Relaxed structures from a DFT study of cyclo[CH2CH2CH2CH2CH2] adsorbed on Si-terminated IrSi(011) (axes b < a < c)

They can include metastable forms and reference structures, such as a clean host or a free molecule. Learned potentials proposed many of the starting structures, and made any amorphous part.

A slab (C5H10Ir48Si48), relaxed in rev-vdW-DF2 with the first 48 atoms held:
111
Lattice="13.176 0 0 -5.5698 11.9409 0 0 0 25" pbc="T T F"
Si 6.923 2.416 6
Si -0.296 2.818 6
Si 2.237 5.401 6
Si 8.194 5.803 6
Si -2.449 8.386 6
Si 3.507 8.788 6
Si 6.04 11.371 6
Si -1.179 11.774 6
Ir 0.398 0.6 6.788
Ir 4.62 2.107 6.788
Ir 8.888 3.585 6.788
Ir -0.066 5.092 6.788
Ir 4.201 6.571 6.788
Ir 8.423 8.078 6.788
Ir -0.485 9.556 6.788
Ir 3.737 11.063 6.788
Ir 6.696 0.194 7.05
Ir 10.963 1.672 7.05
Ir 2.009 3.179 7.05
Ir 6.277 4.657 7.05
Ir -2.677 6.164 7.05
Ir 1.59 7.643 7.05
Ir 5.812 9.15 7.05
Ir -3.096 10.628 7.05
Si 2.703 0.961 7.837
Si 8.66 1.364 7.837
Si 11.193 3.947 7.837
Si 3.973 4.349 7.837
Si 6.506 6.932 7.837
Si -0.713 7.334 7.837
Si 1.82 9.917 7.837
Si 7.777 10.319 7.837
Si 12.434 0.724 8.916
Si 5.215 1.126 8.916
Si 7.747 3.709 8.916
Si 0.528 4.111 8.916
Si 3.061 6.694 8.916
Si 9.018 7.096 8.916
Si -1.625 9.68 8.916
Si 4.331 10.082 8.916
Ir 10.131 0.415 9.704
Ir 1.222 1.894 9.704
Ir 5.444 3.401 9.704
Ir 9.712 4.879 9.704
Ir 0.758 6.386 9.704
Ir 5.025 7.864 9.704
Ir -3.929 9.371 9.704
Ir 0.339 10.849 9.704
Ir 7.526 1.506 9.913
Ir -1.376 2.977 9.912
Ir 2.839 4.49 9.912
Ir 7.112 5.961 9.91
Ir -1.847 7.477 9.908
Ir 2.427 8.949 9.914
Ir 6.643 10.46 9.914
Ir -2.258 11.934 9.912
Si -1.167 5.259 10.741
Si -4.552 11.61 10.749
Si 3.515 2.275 10.751
Si 9.506 2.654 10.751
Si 4.819 5.641 10.75
Si 7.32 8.241 10.754
Si 0.133 8.625 10.753
Si 2.632 11.231 10.751
Si 0.127 2.168 11.883
Si 6.156 2.525 11.884
Si 8.61 5.155 11.881
Si 1.472 5.51 11.883
Si 3.928 8.14 11.883
Si -3.218 8.498 11.879
Si -0.756 11.125 11.884
Si 5.272 11.479 11.884
Ir 6.866 0.312 12.602
Ir 10.996 1.877 12.601
Ir 2.18 3.298 12.601
Ir 6.31 4.865 12.601
Ir -2.504 6.28 12.57
Ir 1.623 7.848 12.604
Ir 5.983 9.267 12.605
Ir -3.061 10.836 12.601
Ir 4.218 1.374 12.817
Ir 8.391 2.913 12.819
Ir -0.47 4.355 12.81
Ir 3.704 5.895 12.817
Ir 8.025 7.347 12.826
Ir -0.984 8.88 12.821
Ir 3.333 10.328 12.816
Ir 7.507 11.868 12.815
Si 9.117 0.672 13.419
Si 1.882 1.086 13.42
Si 4.431 3.657 13.421
Si 10.373 4.072 13.412
Si -0.255 6.636 13.413
Si 5.681 7.057 13.419
Si 8.232 9.637 13.414
Si 0.998 10.04 13.422
H 8.702 6.866 15.202
H -2.289 8.448 15.245
H 10.142 5.155 15.968
H -1.103 6.539 16.058
H 8.723 9.1 16.194
C 8.843 6.895 16.307
C -2.392 8.306 16.34
C 10.023 5.982 16.692
C -1.901 6.899 16.733
C 9.295 8.303 16.703
H 7.888 6.587 16.758
H -1.822 9.114 16.822
H 9.851 5.512 17.671
H -1.464 6.91 17.744
H 9.164 8.458 17.788

A slab (C5H10Ir48Si48), relaxed in rev-vdW-DF2 with the first 48 atoms held:
111
Lattice="13.176 0 0 -5.5698 11.9409 0 0 0 25" pbc="T T F"
Si 6.923 2.416 6
Si -0.296 2.818 6
Si 2.237 5.401 6
Si 8.194 5.803 6
Si -2.449 8.386 6
Si 3.507 8.788 6
Si 6.04 11.371 6
Si -1.179 11.774 6
Ir 0.398 0.6 6.788
Ir 4.62 2.107 6.788
Ir 8.888 3.585 6.788
Ir -0.066 5.092 6.788
Ir 4.201 6.571 6.788
Ir 8.423 8.078 6.788
Ir -0.485 9.556 6.788
Ir 3.737 11.063 6.788
Ir 6.696 0.194 7.05
Ir 10.963 1.672 7.05
Ir 2.009 3.179 7.05
Ir 6.277 4.657 7.05
Ir -2.677 6.164 7.05
Ir 1.59 7.643 7.05
Ir 5.812 9.15 7.05
Ir -3.096 10.628 7.05
Si 2.703 0.961 7.837
Si 8.66 1.364 7.837
Si 11.193 3.947 7.837
Si 3.973 4.349 7.837
Si 6.506 6.932 7.837
Si -0.713 7.334 7.837
Si 1.82 9.917 7.837
Si 7.777 10.319 7.837
Si 12.434 0.724 8.916
Si 5.215 1.126 8.916
Si 7.747 3.709 8.916
Si 0.528 4.111 8.916
Si 3.061 6.694 8.916
Si 9.018 7.096 8.916
Si -1.625 9.68 8.916
Si 4.331 10.082 8.916
Ir 10.131 0.415 9.704
Ir 1.222 1.894 9.704
Ir 5.444 3.401 9.704
Ir 9.712 4.879 9.704
Ir 0.758 6.386 9.704
Ir 5.025 7.864 9.704
Ir -3.929 9.371 9.704
Ir 0.339 10.849 9.704
Ir 7.526 1.504 9.915
Ir -1.374 2.98 9.911
Ir 2.839 4.491 9.913
Ir 7.114 5.964 9.912
Ir -1.848 7.476 9.913
Ir 2.426 8.945 9.909
Ir 6.643 10.462 9.91
Ir -2.259 11.935 9.914
Si 9.507 2.656 10.746
Si 7.32 8.245 10.746
Si 0.133 8.626 10.75
Si 3.514 2.275 10.751
Si -1.172 5.261 10.751
Si 4.819 5.641 10.75
Si 2.633 11.225 10.755
Si -4.554 11.611 10.753
Si 0.128 2.17 11.883
Si 6.153 2.522 11.883
Si 8.617 5.157 11.883
Si 1.469 5.511 11.884
Si 3.926 8.143 11.881
Si -3.217 8.496 11.883
Si -0.76 11.125 11.883
Si 5.274 11.481 11.882
Ir 6.864 0.311 12.606
Ir 10.998 1.882 12.592
Ir 2.179 3.299 12.603
Ir 6.31 4.863 12.597
Ir -2.507 6.284 12.603
Ir 1.624 7.852 12.599
Ir 5.985 9.267 12.587
Ir -3.063 10.834 12.603
Ir 4.216 1.373 12.818
Ir 8.388 2.914 12.81
Ir -0.469 4.359 12.816
Ir 3.704 5.899 12.817
Ir 8.021 7.343 12.814
Ir -0.983 8.88 12.816
Ir 3.338 10.334 12.829
Ir 7.506 11.867 12.822
Si 9.111 0.686 13.406
Si 1.881 1.086 13.422
Si 4.431 3.659 13.419
Si 10.37 4.069 13.419
Si -0.255 6.643 13.42
Si 5.686 7.055 13.415
Si 8.235 9.627 13.418
Si 0.991 10.043 13.42
H 3.785 9.635 15.158
H 5.842 11.575 15.417
H 9.368 0.666 15.767
H 6.035 9.276 16.087
C 3.862 9.619 16.271
H 2.137 11.001 16.374
C 5.496 11.388 16.45
H 3.464 8.648 16.601
C 9.659 0.066 16.659
C 5.317 9.874 16.67
C 3.116 10.825 16.85
H 6.251 11.827 17.117
H 9.625 0.776 17.499
H 5.458 9.619 17.734
H 2.926 10.662 17.924

A slab (C5H10Ir48Si48), relaxed in rev-vdW-DF2 with the first 48 atoms held:
111
Lattice="13.176 0 0 -5.5698 11.9409 0 0 0 25" pbc="T T F"
Si 6.923 2.416 6
Si -0.296 2.818 6
Si 2.237 5.401 6
Si 8.194 5.803 6
Si -2.449 8.386 6
Si 3.507 8.788 6
Si 6.04 11.371 6
Si -1.179 11.774 6
Ir 0.398 0.6 6.788
Ir 4.62 2.107 6.788
Ir 8.888 3.585 6.788
Ir -0.066 5.092 6.788
Ir 4.201 6.571 6.788
Ir 8.423 8.078 6.788
Ir -0.485 9.556 6.788
Ir 3.737 11.063 6.788
Ir 6.696 0.194 7.05
Ir 10.963 1.672 7.05
Ir 2.009 3.179 7.05
Ir 6.277 4.657 7.05
Ir -2.677 6.164 7.05
Ir 1.59 7.643 7.05
Ir 5.812 9.15 7.05
Ir -3.096 10.628 7.05
Si 2.703 0.961 7.837
Si 8.66 1.364 7.837
Si 11.193 3.947 7.837
Si 3.973 4.349 7.837
Si 6.506 6.932 7.837
Si -0.713 7.334 7.837
Si 1.82 9.917 7.837
Si 7.777 10.319 7.837
Si 12.434 0.724 8.916
Si 5.215 1.126 8.916
Si 7.747 3.709 8.916
Si 0.528 4.111 8.916
Si 3.061 6.694 8.916
Si 9.018 7.096 8.916
Si -1.625 9.68 8.916
Si 4.331 10.082 8.916
Ir 10.131 0.415 9.704
Ir 1.222 1.894 9.704
Ir 5.444 3.401 9.704
Ir 9.712 4.879 9.704
Ir 0.758 6.386 9.704
Ir 5.025 7.864 9.704
Ir -3.929 9.371 9.704
Ir 0.339 10.849 9.704
Ir 7.523 1.502 9.909
Ir -1.376 2.979 9.915
Ir 2.839 4.49 9.912
Ir 7.115 5.965 9.909
Ir -1.847 7.477 9.911
Ir 2.428 8.949 9.913
Ir 6.643 10.461 9.914
Ir -2.258 11.935 9.913
Si -1.17 5.261 10.746
Si 4.819 5.642 10.745
Si 3.516 2.274 10.75
Si 9.502 2.653 10.755
Si 7.319 8.244 10.753
Si 0.135 8.625 10.751
Si 2.633 11.23 10.75
Si -4.552 11.61 10.751
Si 0.126 2.165 11.883
Si 6.161 2.522 11.881
Si 8.617 5.155 11.882
Si 1.472 5.511 11.883
Si 3.931 8.14 11.883
Si -3.216 8.496 11.883
Si -0.755 11.124 11.884
Si 5.275 11.478 11.883
Ir 6.87 0.313 12.6
Ir 10.997 1.874 12.606
Ir 2.181 3.296 12.597
Ir 6.309 4.864 12.585
Ir -2.502 6.284 12.593
Ir 1.626 7.847 12.603
Ir 5.985 9.267 12.603
Ir -3.06 10.832 12.603
Ir 4.221 1.372 12.817
Ir 8.395 2.916 12.827
Ir -0.464 4.356 12.81
Ir 3.706 5.895 12.814
Ir 8.023 7.34 12.823
Ir -0.98 8.881 12.816
Ir 3.335 10.326 12.816
Ir 7.51 11.864 12.818
Si 9.123 0.667 13.421
Si 1.884 1.084 13.419
Si 4.432 3.657 13.414
Si 10.386 4.069 13.407
Si -0.255 6.64 13.419
Si 5.684 7.055 13.418
Si 8.237 9.627 13.423
Si 0.999 10.04 13.42
H 7.555 3.064 15.163
H 8.492 5.774 15.447
H 10.223 4.269 15.741
H 6.31 4.985 16.061
C 7.497 3.136 16.274
H 9.452 2.11 16.419
C 8.453 5.35 16.467
H 6.765 2.382 16.602
C 9.585 4.308 16.654
C 7.136 4.572 16.661
C 8.894 2.947 16.871
H 8.547 6.197 17.161
H 10.278 4.564 17.469
H 6.824 4.601 17.719
H 8.81 2.733 17.95

A slab (C5H10Ir48Si48), relaxed in rev-vdW-DF2 with the first 48 atoms held:
111
Lattice="13.176 0 0 -5.5698 11.9409 0 0 0 25" pbc="T T F"
Si 6.923 2.416 6
Si -0.296 2.818 6
Si 2.237 5.401 6
Si 8.194 5.803 6
Si -2.449 8.386 6
Si 3.507 8.788 6
Si 6.04 11.371 6
Si -1.179 11.774 6
Ir 0.398 0.6 6.788
Ir 4.62 2.107 6.788
Ir 8.888 3.585 6.788
Ir -0.066 5.092 6.788
Ir 4.201 6.571 6.788
Ir 8.423 8.078 6.788
Ir -0.485 9.556 6.788
Ir 3.737 11.063 6.788
Ir 6.696 0.194 7.05
Ir 10.963 1.672 7.05
Ir 2.009 3.179 7.05
Ir 6.277 4.657 7.05
Ir -2.677 6.164 7.05
Ir 1.59 7.643 7.05
Ir 5.812 9.15 7.05
Ir -3.096 10.628 7.05
Si 2.703 0.961 7.837
Si 8.66 1.364 7.837
Si 11.193 3.947 7.837
Si 3.973 4.349 7.837
Si 6.506 6.932 7.837
Si -0.713 7.334 7.837
Si 1.82 9.917 7.837
Si 7.777 10.319 7.837
Si 12.434 0.724 8.916
Si 5.215 1.126 8.916
Si 7.747 3.709 8.916
Si 0.528 4.111 8.916
Si 3.061 6.694 8.916
Si 9.018 7.096 8.916
Si -1.625 9.68 8.916
Si 4.331 10.082 8.916
Ir 10.131 0.415 9.704
Ir 1.222 1.894 9.704
Ir 5.444 3.401 9.704
Ir 9.712 4.879 9.704
Ir 0.758 6.386 9.704
Ir 5.025 7.864 9.704
Ir -3.929 9.371 9.704
Ir 0.339 10.849 9.704
Ir 7.524 1.502 9.91
Ir -1.376 2.979 9.914
Ir 2.838 4.49 9.912
Ir 7.115 5.965 9.908
Ir -1.847 7.476 9.912
Ir 2.428 8.949 9.912
Ir 6.643 10.461 9.914
Ir -2.258 11.935 9.913
Si -1.171 5.261 10.75
Si 4.818 5.643 10.742
Si 3.516 2.274 10.752
Si 9.503 2.654 10.755
Si 7.319 8.244 10.754
Si 0.134 8.625 10.751
Si 2.633 11.23 10.75
Si -4.552 11.61 10.751
Si 0.127 2.168 11.884
Si 6.161 2.52 11.882
Si 8.621 5.154 11.88
Si 1.471 5.51 11.883
Si 3.931 8.14 11.883
Si -3.215 8.496 11.884
Si -0.756 11.124 11.884
Si 5.276 11.478 11.883
Ir 6.87 0.313 12.6
Ir 10.998 1.876 12.605
Ir 2.182 3.296 12.601
Ir 6.31 4.864 12.574
Ir -2.503 6.284 12.602
Ir 1.627 7.848 12.601
Ir 5.985 9.266 12.605
Ir -3.06 10.832 12.602
Ir 4.222 1.373 12.819
Ir 8.395 2.915 12.828
Ir -0.464 4.358 12.815
Ir 3.705 5.894 12.812
Ir 8.023 7.34 12.821
Ir -0.979 8.882 12.818
Ir 3.336 10.327 12.817
Ir 7.51 11.865 12.817
Si 9.123 0.668 13.419
Si 1.884 1.084 13.42
Si 4.434 3.659 13.413
Si 10.383 4.071 13.415
Si -0.252 6.642 13.42
Si 5.682 7.052 13.415
Si 8.236 9.627 13.422
Si 1 10.04 13.421
H 7.698 3.281 15.209
H 8.221 5.924 15.265
H 5.542 3.876 15.974
H 5.994 6.208 16.085
H 9.718 4.225 16.21
C 7.663 3.417 16.315
C 8.137 5.768 16.358
C 6.341 4.107 16.701
C 8.755 4.412 16.718
H 7.78 2.418 16.761
C 6.654 5.627 16.754
H 8.634 6.62 16.844
H 5.983 3.748 17.677
H 8.947 4.351 17.803
H 6.485 6.02 17.768

A slab (C5H10Ir48Si48), relaxed in rev-vdW-DF2 with the first 48 atoms held:
111
Lattice="13.176 0 0 -5.5698 11.9409 0 0 0 25" pbc="T T F"
Si 6.923 2.416 6
Si -0.296 2.818 6
Si 2.237 5.401 6
Si 8.194 5.803 6
Si -2.449 8.386 6
Si 3.507 8.788 6
Si 6.04 11.371 6
Si -1.179 11.774 6
Ir 0.398 0.6 6.788
Ir 4.62 2.107 6.788
Ir 8.888 3.585 6.788
Ir -0.066 5.092 6.788
Ir 4.201 6.571 6.788
Ir 8.423 8.078 6.788
Ir -0.485 9.556 6.788
Ir 3.737 11.063 6.788
Ir 6.696 0.194 7.05
Ir 10.963 1.672 7.05
Ir 2.009 3.179 7.05
Ir 6.277 4.657 7.05
Ir -2.677 6.164 7.05
Ir 1.59 7.643 7.05
Ir 5.812 9.15 7.05
Ir -3.096 10.628 7.05
Si 2.703 0.961 7.837
Si 8.66 1.364 7.837
Si 11.193 3.947 7.837
Si 3.973 4.349 7.837
Si 6.506 6.932 7.837
Si -0.713 7.334 7.837
Si 1.82 9.917 7.837
Si 7.777 10.319 7.837
Si 12.434 0.724 8.916
Si 5.215 1.126 8.916
Si 7.747 3.709 8.916
Si 0.528 4.111 8.916
Si 3.061 6.694 8.916
Si 9.018 7.096 8.916
Si -1.625 9.68 8.916
Si 4.331 10.082 8.916
Ir 10.131 0.415 9.704
Ir 1.222 1.894 9.704
Ir 5.444 3.401 9.704
Ir 9.712 4.879 9.704
Ir 0.758 6.386 9.704
Ir 5.025 7.864 9.704
Ir -3.929 9.371 9.704
Ir 0.339 10.849 9.704
Ir 7.526 1.507 9.91
Ir -1.376 2.979 9.913
Ir 2.84 4.489 9.915
Ir 7.115 5.965 9.913
Ir -1.849 7.474 9.912
Ir 2.428 8.95 9.912
Ir 6.641 10.461 9.912
Ir -2.26 11.932 9.908
Si 4.821 5.639 10.749
Si 0.132 8.625 10.747
Si 2.632 11.232 10.746
Si -4.554 11.612 10.746
Si 3.519 2.269 10.758
Si 9.507 2.655 10.751
Si -1.172 5.26 10.752
Si 7.319 8.245 10.75
Si 0.124 2.172 11.882
Si 6.156 2.526 11.884
Si 8.617 5.155 11.884
Si 1.469 5.506 11.883
Si 3.93 8.138 11.882
Si -3.217 8.493 11.883
Si -0.758 11.13 11.882
Si 5.272 11.483 11.883
Ir 6.871 0.315 12.593
Ir 10.997 1.877 12.603
Ir 2.18 3.296 12.607
Ir 6.312 4.864 12.601
Ir -2.506 6.285 12.604
Ir 1.623 7.845 12.595
Ir 5.982 9.269 12.599
Ir -3.064 10.835 12.59
Ir 4.22 1.375 12.835
Ir 8.391 2.911 12.817
Ir -0.469 4.359 12.819
Ir 3.704 5.897 12.814
Ir 8.021 7.344 12.818
Ir -0.981 8.885 12.813
Ir 3.337 10.326 12.812
Ir 7.506 11.864 12.813
Si 9.117 0.67 13.422
Si 1.873 1.086 13.413
Si 4.43 3.666 13.42
Si 10.37 4.07 13.42
Si -0.254 6.644 13.422
Si 5.685 7.056 13.418
Si 8.234 9.629 13.42
Si 1.007 10.038 13.405
H 4.53 0.64 15.187
H -1.478 9.806 15.462
H 0.798 10.149 15.709
H 6.743 0.509 16.181
C 4.544 0.594 16.3
H -2.98 11.5 16.265
C -1.255 10.141 16.494
C 0.249 10.485 16.621
H 4.307 1.605 16.666
C 5.912 0.079 16.762
C -2.004 11.457 16.773
H -1.561 9.325 17.164
H 0.74 9.958 17.452
H 6.075 0.351 17.817
H -2.189 11.573 17.855
